Relaxed structures from a DFT study of HI adsorbed on fluorinated monoclinic HfO2(-111), with 18.3 F per nm²

They can include metastable forms and reference structures, such as a clean host or a free molecule. Learned potentials proposed many of the starting structures, and made any amorphous part.

A slab (F48HHf36IO48), relaxed in r2SCAN+rVV10 with the first 48 atoms held:
134
Lattice="11.8704 0 0 -4.9449 11.0328 0 0 0 28" pbc="T T F"
F 9.338 1.95 5.002
F 3.736 5.632 5
F -1.868 9.308 5
F 6.496 1.331 5.55
F 0.893 5.012 5.549
F 7.156 8.689 5.55
F 2.478 2.905 5.79
F 8.741 6.584 5.793
F 3.136 10.257 5.793
F -0.059 2.375 5.91
F 6.208 6.051 5.912
F 0.603 9.726 5.913
F 7.902 3.656 6.112
F 2.297 7.333 6.113
F -3.308 11.009 6.113
F 10.588 0.273 6.436
F 4.982 3.952 6.436
F -0.624 7.63 6.437
O 4.238 0.622 6.831
Hf 9.644 2.478 6.787
O -1.368 4.301 6.831
Hf 4.039 6.155 6.787
O 4.898 7.978 6.832
Hf -1.566 9.832 6.787
Hf 6.326 0.195 7.047
Hf 0.721 3.875 7.045
Hf 6.986 7.552 7.046
Hf 3.796 2.488 7.232
Hf -1.809 6.166 7.234
Hf 4.457 9.844 7.234
F 8.348 0.873 7.5
F 2.743 4.551 7.499
F -2.862 8.229 7.502
Hf 0.484 0.349 7.714
Hf 6.749 4.027 7.713
Hf 1.143 7.705 7.713
F 1.806 2.053 7.871
O 5.873 2.157 7.941
F 8.072 5.729 7.873
O 0.267 5.835 7.941
F 2.467 9.407 7.875
O 6.533 9.512 7.942
O -0.677 2.062 8.205
O 5.588 5.74 8.205
O -0.017 9.419 8.206
O 8.494 3.226 8.455
O 2.889 6.904 8.455
O -2.716 10.583 8.455
O 3.812 2.909 9.178
O -1.795 6.589 9.175
O 4.474 10.271 9.168
O 6.601 0.202 9.48
O 1.003 3.888 9.497
O 7.264 7.558 9.486
O 0.211 0.253 9.818
O 6.474 3.928 9.818
O 0.876 7.603 9.817
Hf 5.506 1.972 10.099
Hf -0.119 5.661 10.11
Hf 6.17 9.326 10.088
O 4.214 0.419 10.278
Hf -0.287 2.321 10.305
O -1.4 4.099 10.262
Hf 5.976 5.992 10.298
O 4.865 7.777 10.258
Hf 0.365 9.665 10.291
O 9.642 1.684 10.55
Hf 8.531 3.47 10.515
O 4.021 5.359 10.538
Hf 2.932 7.151 10.497
O -1.584 9.043 10.514
Hf -2.683 10.825 10.512
Hf 8.35 0.128 10.709
Hf 2.75 3.79 10.723
Hf -2.85 7.485 10.733
O 1.763 1.85 10.992
O 8.028 5.527 10.982
O 2.421 9.203 10.986
O 7.252 1.899 11.329
O -3.97 9.259 11.341
O 1.638 5.58 11.361
O 5.086 10.204 11.631
O 4.435 2.849 11.667
O -1.155 6.56 11.659
O 6.005 6.269 12.34
O 0.378 9.857 12.348
O -0.226 2.635 12.355
O 2.628 0.028 12.588
O 8.896 3.719 12.613
O 3.269 7.375 12.605
O 3.027 10.964 12.845
F 0.137 0.085 12.915
O 2.39 3.603 12.886
F 6.431 3.746 12.917
O -3.254 7.304 12.864
Hf 1.487 1.749 13.093
Hf 7.742 5.445 13.069
F 0.816 7.371 13.146
Hf 2.133 9.112 13.08
F 5.537 1.179 13.299
F 6.14 8.584 13.317
F -0.116 5.002 13.432
Hf 4.486 3.269 13.621
Hf 2.017 5.59 13.6
Hf 5.085 10.64 13.567
Hf 7.567 1.903 13.737
Hf -1.224 6.987 13.665
Hf -3.704 9.294 13.738
O 9.661 1.493 13.893
O 4.055 5.157 13.872
O -1.647 8.888 13.952
Hf -0.754 10.672 14.03
Hf -1.395 3.341 14.058
Hf 4.863 7.001 14.06
F 3.298 1.751 14.307
F -2.42 5.475 14.381
F 3.903 9.156 14.365
F 0.363 2.171 14.701
F 6.585 5.794 14.686
F 1.015 9.554 14.691
F 8.383 3.337 14.937
F 2.759 7.013 14.907
F -2.968 10.82 14.875
F 5.93 2.788 14.967
F 6.41 10.242 15.007
F 7.486 0.726 15.23
F 1.624 4.661 15.211
F 8.007 8.142 15.234
F -0.271 6.801 15.314
F 4.46 0.129 15.838
F 5.194 7.508 15.843
F -1.1 3.81 15.859
I 3.66 3.651 17.056
H 4.963 2.826 17.547

A slab (F48HHf36IO48), relaxed in r2SCAN+rVV10 with the first 48 atoms held:
134
Lattice="11.8704 0 0 -4.9449 11.0328 0 0 0 28" pbc="T T F"
F 9.338 1.95 5.002
F 3.736 5.632 5
F -1.868 9.308 5
F 6.496 1.331 5.55
F 0.893 5.012 5.549
F 7.156 8.689 5.55
F 2.478 2.905 5.79
F 8.741 6.584 5.793
F 3.136 10.257 5.793
F -0.059 2.375 5.91
F 6.208 6.051 5.912
F 0.603 9.726 5.913
F 7.902 3.656 6.112
F 2.297 7.333 6.113
F -3.308 11.009 6.113
F 10.588 0.273 6.436
F 4.982 3.952 6.436
F -0.624 7.63 6.437
O 4.238 0.622 6.831
Hf 9.644 2.478 6.787
O -1.368 4.301 6.831
Hf 4.039 6.155 6.787
O 4.898 7.978 6.832
Hf -1.566 9.832 6.787
Hf 6.326 0.195 7.047
Hf 0.721 3.875 7.045
Hf 6.986 7.552 7.046
Hf 3.796 2.488 7.232
Hf -1.809 6.166 7.234
Hf 4.457 9.844 7.234
F 8.348 0.873 7.5
F 2.743 4.551 7.499
F -2.862 8.229 7.502
Hf 0.484 0.349 7.714
Hf 6.749 4.027 7.713
Hf 1.143 7.705 7.713
F 1.806 2.053 7.871
O 5.873 2.157 7.941
F 8.072 5.729 7.873
O 0.267 5.835 7.941
F 2.467 9.407 7.875
O 6.533 9.512 7.942
O -0.677 2.062 8.205
O 5.588 5.74 8.205
O -0.017 9.419 8.206
O 8.494 3.226 8.455
O 2.889 6.904 8.455
O -2.716 10.583 8.455
O 3.812 2.912 9.179
O -1.793 6.588 9.17
O 4.472 10.272 9.169
O 6.598 0.207 9.482
O 1.003 3.882 9.491
O 7.259 7.554 9.474
O 0.211 0.253 9.815
O 6.475 3.928 9.817
O 0.873 7.602 9.816
Hf 5.5 1.975 10.101
Hf -0.104 5.651 10.092
Hf 6.164 9.326 10.086
O 4.21 0.42 10.279
Hf -0.289 2.314 10.299
O -1.395 4.098 10.265
Hf 5.973 5.989 10.296
O 4.867 7.775 10.258
Hf 0.367 9.668 10.295
O 9.635 1.686 10.539
Hf 8.531 3.471 10.514
O 4.026 5.361 10.538
Hf 2.928 7.15 10.507
O -1.58 9.038 10.526
Hf -2.683 10.821 10.512
Hf 8.347 0.132 10.711
Hf 2.748 3.801 10.733
Hf -2.866 7.487 10.713
O 1.768 1.846 10.99
O 8.027 5.53 10.984
O 2.419 9.208 10.98
O 7.25 1.905 11.335
O -3.972 9.255 11.325
O 1.643 5.577 11.35
O -1.174 6.546 11.634
O 5.091 10.211 11.633
O 4.43 2.859 11.672
O -0.249 2.573 12.349
O 6.01 6.26 12.346
O 0.39 9.898 12.349
O 2.627 0.011 12.604
O 8.908 3.727 12.611
O 3.303 7.408 12.6
O 3.032 10.971 12.845
F 0.159 0.057 12.931
O 2.368 3.609 12.88
F 6.43 3.753 12.919
O -3.239 7.308 12.852
F 0.828 7.407 12.942
Hf 1.49 1.75 13.082
Hf 7.755 5.447 13.079
Hf 2.148 9.119 13.08
F 5.523 1.195 13.306
F -0.121 4.921 13.318
F 6.156 8.581 13.32
Hf 4.467 3.285 13.623
Hf -1.171 6.971 13.581
Hf 5.101 10.635 13.571
Hf 7.548 1.904 13.743
Hf 1.929 5.595 13.693
Hf -3.685 9.272 13.752
O 9.641 1.479 13.928
O 4.005 5.165 13.9
Hf -1.399 3.313 14.043
Hf 4.855 6.989 14.034
O -1.604 8.841 13.975
Hf -0.747 10.661 14.032
F 3.283 1.763 14.319
F -2.368 5.511 14.379
F 3.909 9.172 14.376
F 0.352 2.133 14.693
F 6.59 5.785 14.686
F 1.004 9.492 14.689
F 8.377 3.361 14.924
F 2.715 7.047 14.898
F -2.904 10.753 14.914
F 5.916 2.812 14.968
F 0.116 6.606 15.036
F 6.429 10.232 15.014
F 7.439 0.729 15.232
F 1.665 4.507 15.223
F 8.014 8.118 15.242
F 4.524 0.154 15.82
F -1.073 3.837 15.826
F 5.168 7.49 15.825
I 3.725 3.641 17.146
H 5.083 2.903 17.623
